Relaxed surfaces of Ti2NbTaC4 (I-4m2)

Miller indices refer to the conventional cell with roughly a = 4.4 Å, c = 8.8 Å. A slab's termination, or an adsorbate's site, needn't be the most stable one. Unless it was free, the lattice is the bulk crystal's, which may come from another functional.

A (001) slab (12 C, 3 Nb, 3 Ta and 6 Ti atoms), relaxed in r2SCAN with the first 8 atoms held:
24
Lattice="4.4007 0 0 0 4.4007 0 0 0 25.9729" pbc="T T F"
Ti 0 0 11.875
C 2.2 0 11.861
C 0 2.2 11.889
Nb 2.2 2.2 11.875
C 0 0 14.05
Ta 2.2 0 14.081
Ti 0 2.2 14.081
C 2.2 2.2 14.112
C 0 2.2 7.447
C 2.2 0 7.451
Nb 0 0 7.578
Ti 2.2 2.2 7.582
C 2.2 2.2 9.634
C 0 0 9.668
Ti 2.2 0 9.723
Ta 0 2.2 9.7
Ti 2.2 2.2 16.229
Nb 0 0 16.259
C 2.2 0 16.306
C 0 2.2 16.304
Ti 2.2 0 18.373
Ta 0 2.2 18.373
C 0 0 18.538
C 2.2 2.2 18.499

A (100) slab (20 C, 5 Nb, 5 Ta and 10 Ti atoms), relaxed in r2SCAN:
40
Lattice="4.4007 0 0 0 8.8228 0 0 0 23.7015" pbc="T T F"
C 2.2 0.006 7.43
C 2.2 4.403 7.433
C 0 6.642 7.441
C 0 2.185 7.452
Ti 0 0.004 7.566
Ti 2.2 2.195 7.565
Nb 0 4.404 7.579
Ta 2.2 6.627 7.592
C 2.2 2.239 9.632
C 0 4.424 9.613
C 2.2 6.589 9.624
C 0 8.806 9.632
Nb 2.2 0.029 9.717
Ta 0 2.177 9.705
Ti 2.2 4.376 9.71
Ti 0 6.654 9.714
C 2.2 0.012 11.851
C 0 2.175 11.851
Ti 2.2 2.216 11.851
Nb 0 4.416 11.851
C 2.2 4.396 11.851
Ta 2.2 6.605 11.851
C 0 6.65 11.851
Ti 0 8.821 11.851
Nb 2.2 0.029 13.984
Ta 0 2.177 13.996
Ti 2.2 4.376 13.992
Ti 0 6.654 13.987
C 2.2 2.239 14.07
C 0 4.424 14.088
C 2.2 6.589 14.077
C 0 8.806 14.069
Ti 0 0.004 16.135
Ti 2.2 2.195 16.136
Nb 0 4.404 16.123
Ta 2.2 6.627 16.11
C 0 2.185 16.249
C 2.2 0.006 16.272
C 2.2 4.403 16.269
C 0 6.642 16.26
